Relaxed structures: Cr(110) on SrMoO4(001) (scheelite structure)

The metal film is strained to fit the substrate, and the learned potential PET-MAD placed it. DFT then relaxed the substrate's upper half and the film's two nearest planes, with the rest of the film rigid.

The substrate's slab alone (16 Mo, 64 O and 16 Sr atoms), relaxed in r2SCAN+rVV10:
96
Lattice="5.3847 0 0 0 21.5386 0 0 0 29.4535" pbc="T T F"
O 4.562 1.513 5.5
O 0.825 3.875 5.501
O 4.562 6.898 5.5
O 0.825 9.26 5.501
O 4.562 12.282 5.5
O 0.825 14.645 5.501
O 4.562 17.667 5.5
O 0.825 20.029 5.501
Sr 2.694 0 6.461
Mo 0.002 2.693 6.497
Sr 2.694 5.385 6.461
Mo 0.002 8.078 6.497
Sr 2.694 10.77 6.461
Mo 0.002 13.463 6.497
Sr 2.694 16.154 6.461
Mo 0.002 18.847 6.497
O 1.297 1.846 7.415
O 4.092 3.539 7.417
O 1.297 7.231 7.415
O 4.092 8.924 7.417
O 1.297 12.615 7.415
O 4.092 14.309 7.417
O 1.297 18 7.415
O 4.092 19.693 7.417
O 4.119 0.786 8.418
O 1.269 4.599 8.419
O 4.119 6.171 8.418
O 1.269 9.984 8.419
O 4.119 11.555 8.418
O 1.269 15.368 8.419
O 4.119 16.94 8.418
O 1.269 20.753 8.419
Mo 0.001 -0.001 9.388
Sr 2.693 2.692 9.389
Mo 0.001 5.384 9.388
Sr 2.693 8.077 9.389
Mo 0.001 10.769 9.388
Sr 2.693 13.461 9.389
Mo 0.001 16.154 9.388
Sr 2.693 18.846 9.389
O 0.755 1.272 10.367
O 4.629 4.112 10.367
O 0.755 6.657 10.367
O 4.629 9.497 10.367
O 0.755 12.041 10.367
O 4.629 14.882 10.367
O 0.755 17.426 10.367
O 4.629 20.267 10.367
O 3.453 1.25 11.398
O 1.932 4.134 11.397
O 3.453 6.635 11.398
O 1.932 9.519 11.397
O 3.453 12.02 11.398
O 1.932 14.904 11.397
O 3.453 17.404 11.398
O 1.932 20.288 11.397
Mo 2.693 -0.001 12.393
Sr 0 2.692 12.368
Mo 2.693 5.384 12.393
Sr 0 8.076 12.368
Mo 2.693 10.769 12.393
Sr 0 13.461 12.368
Mo 2.693 16.153 12.393
Sr 0 18.846 12.368
O 1.425 0.8 13.353
O 3.962 4.584 13.352
O 1.425 6.184 13.353
O 3.962 9.969 13.352
O 1.425 11.569 13.353
O 3.962 15.353 13.352
O 1.425 16.954 13.353
O 3.962 20.738 13.352
O 3.984 1.836 14.338
O 1.403 3.548 14.336
O 3.984 7.221 14.338
O 1.403 8.933 14.336
O 3.984 12.605 14.338
O 1.403 14.318 14.336
O 3.984 17.99 14.338
O 1.403 19.702 14.336
Sr 0.001 0 15.302
Mo 2.693 2.693 15.255
Sr 0.001 5.384 15.302
Mo 2.693 8.077 15.255
Sr 0.001 10.769 15.302
Mo 2.693 13.462 15.255
Sr 0.001 16.154 15.302
Mo 2.693 18.847 15.255
O 1.863 1.52 16.255
O 3.521 3.867 16.255
O 1.863 6.905 16.255
O 3.521 9.252 16.255
O 1.863 12.289 16.255
O 3.521 14.636 16.255
O 1.863 17.674 16.255
O 3.521 20.021 16.255

The strained film alone (72 Cr atoms), relaxed in r2SCAN+rVV10:
72
Lattice="5.3847 0 0 0 21.5386 0 0 0 29.4535" pbc="T T F"
Cr 0.221 0.357 18.577
Cr 2.913 0.357 18.577
Cr 1.118 2.75 18.577
Cr 3.811 2.75 18.577
Cr 2.016 5.143 18.577
Cr 4.708 5.143 18.577
Cr 0.221 7.536 18.577
Cr 2.913 7.536 18.577
Cr 1.118 9.929 18.577
Cr 3.811 9.929 18.577
Cr 2.016 12.323 18.577
Cr 4.708 12.323 18.577
Cr 0.221 14.716 18.577
Cr 2.913 14.716 18.577
Cr 1.118 17.109 18.577
Cr 3.811 17.109 18.577
Cr 2.016 19.502 18.577
Cr 4.708 19.502 18.577
Cr 2.016 1.553 20.639
Cr 4.708 1.553 20.639
Cr 0.221 3.946 20.639
Cr 2.913 3.946 20.639
Cr 1.118 6.339 20.639
Cr 3.811 6.339 20.639
Cr 2.016 8.732 20.639
Cr 4.708 8.732 20.639
Cr 0.221 11.126 20.639
Cr 2.913 11.126 20.639
Cr 1.118 13.519 20.639
Cr 3.811 13.519 20.639
Cr 2.016 15.912 20.639
Cr 4.708 15.912 20.639
Cr 0.221 18.305 20.639
Cr 2.913 18.305 20.639
Cr 1.118 20.698 20.639
Cr 3.811 20.698 20.639
Cr 0.221 0.356 22.708
Cr 2.913 0.356 22.708
Cr 1.118 2.749 22.708
Cr 3.81 2.749 22.708
Cr 2.015 5.142 22.708
Cr 4.708 5.142 22.708
Cr 0.221 7.536 22.708
Cr 2.913 7.536 22.708
Cr 1.118 9.929 22.708
Cr 3.81 9.929 22.708
Cr 2.015 12.322 22.708
Cr 4.708 12.322 22.708
Cr 0.221 14.715 22.708
Cr 2.913 14.715 22.708
Cr 1.118 17.108 22.708
Cr 3.81 17.108 22.708
Cr 2.015 19.501 22.708
Cr 4.708 19.502 22.708
Cr 2.015 1.553 24.79
Cr 4.708 1.553 24.79
Cr 0.221 3.946 24.79
Cr 2.913 3.946 24.79
Cr 1.118 6.339 24.79
Cr 3.81 6.339 24.79
Cr 2.015 8.732 24.79
Cr 4.708 8.732 24.79
Cr 0.221 11.125 24.79
Cr 2.913 11.125 24.79
Cr 1.118 13.518 24.79
Cr 3.81 13.518 24.79
Cr 2.015 15.912 24.79
Cr 4.708 15.912 24.79
Cr 0.221 18.305 24.79
Cr 2.913 18.305 24.79
Cr 1.118 20.698 24.79
Cr 3.81 20.698 24.79
